Relaxed structures from a DFT study of N at the Σ13 (431)[-111] symmetric tilt grain boundary in fcc Cu

They can include metastable forms and reference structures, such as a clean host or a free molecule. Learned potentials proposed many of the starting structures, and made any amorphous part.

A slab (Cu204N), relaxed in r2SCAN with the first 30 atoms held:
205
Lattice="8.2576 5.2632 0 -2.0644 10.5264 0 0 0 36.46" pbc="T T F"
Cu -0.029 3.389 15.951
Cu 2.035 8.652 15.951
Cu 4.101 13.914 15.951
Cu 2.105 2.071 16.213
Cu 4.17 7.334 16.213
Cu 6.234 12.597 16.213
Cu 0.033 5.803 16.358
Cu 6.226 5.803 16.358
Cu 2.098 11.066 16.358
Cu -0.005 1.479 17.526
Cu 4.051 5.285 17.508
Cu 2.059 6.742 17.526
Cu -0.078 10.548 17.508
Cu 6.115 10.548 17.508
Cu 4.125 12.004 17.526
Cu 4.105 2.859 17.551
Cu 1.799 4.215 17.596
Cu -0.025 8.122 17.551
Cu 6.169 8.122 17.551
Cu 3.864 9.479 17.596
Cu 5.928 14.742 17.596
Cu 0.005 5.762 18.693
Cu 6.199 5.762 18.693
Cu 2.071 11.025 18.693
Cu 2.086 2.026 18.859
Cu 4.151 7.29 18.859
Cu 6.215 12.553 18.859
Cu -0.052 3.346 19.14
Cu 2.012 8.609 19.14
Cu 4.077 13.871 19.14
N 2.08 3.676 6.227
Cu 3.857 4.535 6.389
Cu 0.039 10.066 6.498
Cu 6.282 10.075 6.486
Cu 0.185 3.521 6.635
Cu 2.067 8.642 6.815
Cu 4.083 13.892 6.787
Cu 2.185 1.973 6.979
Cu 4.097 7.17 7.086
Cu 6.176 12.513 7.093
Cu 6.095 5.739 7.33
Cu -0.015 5.898 7.428
Cu 2.107 11.047 7.412
Cu 4.153 9.611 7.705
Cu 6.169 14.922 7.7
Cu 2.018 4.511 7.918
Cu 6.234 8.174 7.957
Cu -0.022 8.243 8.083
Cu 4.163 2.905 8.165
Cu 0.005 1.542 8.302
Cu 4.139 12.029 8.414
Cu 2.061 6.864 8.496
Cu 4.136 5.395 8.798
Cu -0.003 10.709 8.79
Cu 6.184 10.657 8.802
Cu -0.032 3.962 9.136
Cu 6.211 3.974 9.148
Cu 2.086 9.26 9.177
Cu 2.053 2.572 9.517
Cu 4.164 7.838 9.494
Cu 6.204 13.102 9.513
Cu 6.238 6.421 9.786
Cu 0.021 6.416 9.86
Cu 2.083 11.671 9.873
Cu 4.152 10.258 10.208
Cu 6.219 15.538 10.173
Cu 2.079 5.023 10.27
Cu 6.201 8.829 10.513
Cu 0.018 8.851 10.533
Cu 4.136 3.583 10.556
Cu 0.015 2.155 10.889
Cu 2.095 7.447 10.945
Cu 4.146 12.694 10.909
Cu 4.174 6.03 11.24
Cu 6.216 11.277 11.242
Cu 0.02 11.281 11.251
Cu 0.013 4.576 11.587
Cu 6.224 4.602 11.571
Cu 2.092 9.858 11.605
Cu 2.068 3.175 11.98
Cu 4.146 8.447 11.972
Cu 6.205 13.712 11.962
Cu 0.032 7.02 12.299
Cu 6.23 7.026 12.281
Cu 2.091 12.29 12.311
Cu 0.041 0.348 12.659
Cu 2.108 5.617 12.69
Cu 4.169 10.882 12.67
Cu 6.204 9.438 12.947
Cu 4.144 4.184 12.956
Cu 0.013 9.436 12.954
Cu 0.016 2.77 13.398
Cu 2.083 8.043 13.412
Cu 4.146 13.309 13.39
Cu 2.105 1.378 13.721
Cu 4.175 6.649 13.714
Cu 6.235 11.91 13.707
Cu 0.044 5.188 14.008
Cu 6.242 5.199 14.002
Cu 2.11 10.458 14.017
Cu 2.053 3.797 14.469
Cu 4.118 9.065 14.466
Cu 6.18 14.323 14.462
Cu 0.028 7.636 14.772
Cu 6.224 7.64 14.768
Cu 2.096 12.907 14.775
Cu 0.073 0.942 15.133
Cu 2.139 6.207 15.14
Cu 4.204 11.476 15.131
Cu 4.164 4.75 15.295
Cu 0.029 10.005 15.298
Cu 6.226 10.012 15.291
Cu 4.114 4.693 19.724
Cu -0.015 9.957 19.723
Cu 6.179 9.957 19.724
Cu 0.04 0.892 19.913
Cu 2.104 6.156 19.915
Cu 4.169 11.419 19.914
Cu 0.002 7.591 20.291
Cu 6.196 7.591 20.291
Cu 2.066 12.854 20.293
Cu 2.021 3.752 20.602
Cu 4.085 9.015 20.601
Cu 6.149 14.278 20.601
Cu 0.003 5.144 21.044
Cu 6.196 5.145 21.044
Cu 2.067 10.408 21.044
Cu 2.071 1.325 21.339
Cu 4.136 6.589 21.338
Cu 6.201 11.852 21.339
Cu -0.011 2.722 21.668
Cu 2.054 7.985 21.668
Cu 4.119 13.249 21.666
Cu 4.11 4.128 22.088
Cu -0.02 9.391 22.088
Cu 6.174 9.391 22.088
Cu 0.002 0.299 22.384
Cu 2.067 5.562 22.386
Cu 4.132 10.826 22.384
Cu -0.004 6.975 22.757
Cu 6.19 6.974 22.758
Cu 2.061 12.238 22.758
Cu 2.046 3.13 23.088
Cu 4.11 8.394 23.088
Cu 6.175 13.657 23.088
Cu -0.011 4.541 23.464
Cu 6.182 4.54 23.464
Cu 2.054 9.804 23.463
Cu 4.12 5.967 23.799
Cu -0.008 11.23 23.8
Cu 6.185 11.23 23.8
Cu -0.01 2.12 24.142
Cu 2.054 7.383 24.142
Cu 4.119 12.646 24.142
Cu 4.112 3.532 24.514
Cu -0.017 8.795 24.514
Cu 6.177 8.795 24.514
Cu 2.051 4.953 24.848
Cu 4.116 10.217 24.847
Cu 6.18 15.48 24.847
Cu -0.012 6.369 25.207
Cu 6.181 6.368 25.207
Cu 2.053 11.632 25.207
Cu 2.046 2.519 25.556
Cu 4.111 7.783 25.555
Cu 6.175 13.046 25.555
Cu -0.019 3.936 25.913
Cu 6.174 3.936 25.913
Cu 2.045 9.2 25.913
Cu 4.11 5.359 26.255
Cu -0.019 10.623 26.256
Cu 6.174 10.623 26.256
Cu -0.013 1.515 26.604
Cu 2.052 6.779 26.603
Cu 4.116 12.042 26.604
Cu 4.105 2.93 26.951
Cu -0.024 8.194 26.952
Cu 6.169 8.194 26.951
Cu 2.043 4.34 27.288
Cu 4.108 9.604 27.288
Cu 6.172 14.867 27.288
Cu -0.037 5.763 27.64
Cu 6.156 5.763 27.64
Cu 2.027 11.026 27.641
Cu 2.03 1.887 28.055
Cu 4.094 7.15 28.055
Cu 6.159 12.413 28.055
Cu -0.035 3.299 28.39
Cu 2.029 8.562 28.391
Cu 4.093 13.825 28.39
Cu 4.101 4.743 28.733
Cu -0.027 10.006 28.734
Cu 6.166 10.006 28.734
Cu -0.02 0.907 29.055
Cu 2.045 6.171 29.055
Cu 4.11 11.434 29.056
Cu -0.027 7.586 29.362
Cu 6.166 7.586 29.362
Cu 2.038 12.85 29.363
Cu 2.044 3.754 29.653
Cu 4.109 9.017 29.653
Cu 6.173 14.279 29.653
Cu 0.008 5.158 29.957
Cu 6.201 5.158 29.956
Cu 2.073 10.422 29.957

A slab (Cu204N), relaxed in r2SCAN with the first 30 atoms held:
205
Lattice="8.2576 5.2632 0 -2.0644 10.5264 0 0 0 36.46" pbc="T T F"
Cu -0.029 3.389 15.951
Cu 2.035 8.652 15.951
Cu 4.101 13.914 15.951
Cu 2.105 2.071 16.213
Cu 4.17 7.334 16.213
Cu 6.234 12.597 16.213
Cu 0.033 5.803 16.358
Cu 6.226 5.803 16.358
Cu 2.098 11.066 16.358
Cu -0.005 1.479 17.526
Cu 4.051 5.285 17.508
Cu 2.059 6.742 17.526
Cu -0.078 10.548 17.508
Cu 6.115 10.548 17.508
Cu 4.125 12.004 17.526
Cu 4.105 2.859 17.551
Cu 1.799 4.215 17.596
Cu -0.025 8.122 17.551
Cu 6.169 8.122 17.551
Cu 3.864 9.479 17.596
Cu 5.928 14.742 17.596
Cu 0.005 5.762 18.693
Cu 6.199 5.762 18.693
Cu 2.071 11.025 18.693
Cu 2.086 2.026 18.859
Cu 4.151 7.29 18.859
Cu 6.215 12.553 18.859
Cu -0.052 3.346 19.14
Cu 2.012 8.609 19.14
Cu 4.077 13.871 19.14
Cu 6.309 9.989 6.442
Cu 4.152 4.785 6.506
Cu 0.117 10.132 6.521
Cu 3.992 13.683 6.75
Cu 0.042 3.373 6.795
Cu 2.089 8.698 6.796
N 4.218 11.689 6.773
Cu 2.103 1.994 7.098
Cu 4.141 7.259 7.082
Cu 2.272 11.279 7.081
Cu 6.083 12.366 7.075
Cu 6.201 5.724 7.367
Cu 0.009 5.809 7.392
Cu 4.183 9.769 7.597
Cu 2.056 4.418 7.733
Cu 6.174 14.846 7.678
Cu -0.046 8.188 7.997
Cu 6.2 8.172 8.037
Cu 4.064 2.998 8.153
Cu -0.004 1.486 8.368
Cu 2.063 6.83 8.384
Cu 4.12 12.088 8.668
Cu 4.128 5.443 8.811
Cu 0.024 10.685 8.793
Cu 6.229 10.621 8.853
Cu 2.091 9.306 9.108
Cu 0.011 3.958 9.152
Cu 6.209 3.993 9.151
Cu 2.046 2.575 9.527
Cu 4.142 7.896 9.457
Cu 6.227 13.101 9.516
Cu 0.035 6.422 9.831
Cu 6.218 6.421 9.828
Cu 2.049 11.687 9.874
Cu 2.084 5.015 10.196
Cu 6.222 15.527 10.183
Cu 4.146 10.245 10.251
Cu 0.031 8.848 10.504
Cu 6.205 8.823 10.539
Cu 4.138 3.592 10.553
Cu 0.01 2.154 10.903
Cu 2.095 7.447 10.877
Cu 4.145 12.713 10.982
Cu 4.159 6.043 11.232
Cu 0.012 11.278 11.254
Cu 6.221 11.285 11.259
Cu 0.023 4.589 11.578
Cu 6.226 4.607 11.587
Cu 2.08 9.852 11.588
Cu 2.068 3.186 11.975
Cu 4.136 8.438 11.975
Cu 6.216 13.718 11.966
Cu 0.039 7.032 12.281
Cu 6.223 7.026 12.3
Cu 2.083 12.29 12.319
Cu 0.038 0.353 12.669
Cu 2.107 5.621 12.656
Cu 4.165 10.874 12.692
Cu 4.146 4.187 12.951
Cu 0.013 9.438 12.952
Cu 6.205 9.44 12.955
Cu 0.013 2.779 13.397
Cu 2.084 8.037 13.391
Cu 4.148 13.314 13.421
Cu 2.1 1.383 13.717
Cu 4.173 6.643 13.714
Cu 6.238 11.916 13.713
Cu 0.047 5.201 13.997
Cu 6.241 5.201 14.013
Cu 2.106 10.452 14.014
Cu 2.05 3.803 14.463
Cu 4.118 9.06 14.472
Cu 6.182 14.329 14.468
Cu 0.032 7.642 14.77
Cu 6.223 7.644 14.778
Cu 2.09 12.905 14.778
Cu 0.073 0.945 15.134
Cu 2.139 6.211 15.13
Cu 4.204 11.47 15.139
Cu 4.16 4.747 15.296
Cu 0.031 10.01 15.294
Cu 6.231 10.014 15.293
Cu 4.114 4.695 19.724
Cu -0.015 9.957 19.723
Cu 6.179 9.956 19.724
Cu 0.04 0.892 19.914
Cu 2.105 6.155 19.915
Cu 4.169 11.418 19.912
Cu 0.002 7.591 20.292
Cu 6.196 7.59 20.292
Cu 2.066 12.854 20.293
Cu 2.021 3.752 20.601
Cu 4.085 9.015 20.602
Cu 6.15 14.278 20.603
Cu 0.003 5.145 21.044
Cu 6.197 5.144 21.044
Cu 2.067 10.407 21.044
Cu 2.071 1.325 21.338
Cu 4.136 6.589 21.339
Cu 6.201 11.851 21.338
Cu -0.01 2.722 21.667
Cu 2.054 7.985 21.667
Cu 4.119 13.248 21.665
Cu 4.109 4.127 22.088
Cu -0.019 9.391 22.088
Cu 6.174 9.39 22.088
Cu 0.003 0.299 22.385
Cu 2.067 5.562 22.384
Cu 4.132 10.825 22.384
Cu -0.003 6.975 22.758
Cu 6.19 6.975 22.758
Cu 2.061 12.237 22.758
Cu 2.046 3.13 23.088
Cu 4.111 8.393 23.088
Cu 6.175 13.656 23.089
Cu -0.011 4.541 23.464
Cu 6.182 4.541 23.463
Cu 2.053 9.804 23.464
Cu 4.121 5.967 23.799
Cu -0.008 11.23 23.8
Cu 6.185 11.231 23.799
Cu -0.01 2.119 24.142
Cu 2.054 7.383 24.142
Cu 4.118 12.646 24.14
Cu 4.112 3.532 24.514
Cu -0.017 8.796 24.514
Cu 6.176 8.796 24.514
Cu 2.051 4.954 24.847
Cu 4.116 10.217 24.847
Cu 6.18 15.48 24.847
Cu -0.012 6.369 25.207
Cu 6.182 6.369 25.207
Cu 2.053 11.631 25.207
Cu 2.046 2.52 25.555
Cu 4.111 7.783 25.554
Cu 6.175 13.046 25.555
Cu -0.019 3.937 25.912
Cu 6.174 3.936 25.913
Cu 2.045 9.2 25.913
Cu 4.109 5.359 26.255
Cu -0.02 10.623 26.256
Cu 6.174 10.623 26.255
Cu -0.013 1.516 26.604
Cu 2.051 6.779 26.604
Cu 4.116 12.042 26.602
Cu 4.105 2.93 26.951
Cu -0.024 8.194 26.951
Cu 6.169 8.194 26.951
Cu 2.043 4.34 27.288
Cu 4.107 9.604 27.287
Cu 6.172 14.867 27.288
Cu -0.037 5.763 27.639
Cu 6.156 5.763 27.639
Cu 2.027 11.027 27.64
Cu 2.03 1.887 28.055
Cu 4.094 7.151 28.053
Cu 6.159 12.414 28.054
Cu -0.036 3.299 28.39
Cu 2.028 8.562 28.391
Cu 4.093 13.826 28.39
Cu 4.101 4.743 28.733
Cu -0.027 10.006 28.734
Cu 6.166 10.007 28.733
Cu -0.019 0.908 29.056
Cu 2.045 6.171 29.055
Cu 4.109 11.435 29.054
Cu -0.028 7.586 29.362
Cu 6.166 7.586 29.362
Cu 2.038 12.85 29.362
Cu 2.044 3.754 29.653
Cu 4.109 9.017 29.652
Cu 6.173 14.279 29.653
Cu 0.008 5.158 29.956
Cu 6.202 5.158 29.956
Cu 2.073 10.422 29.956
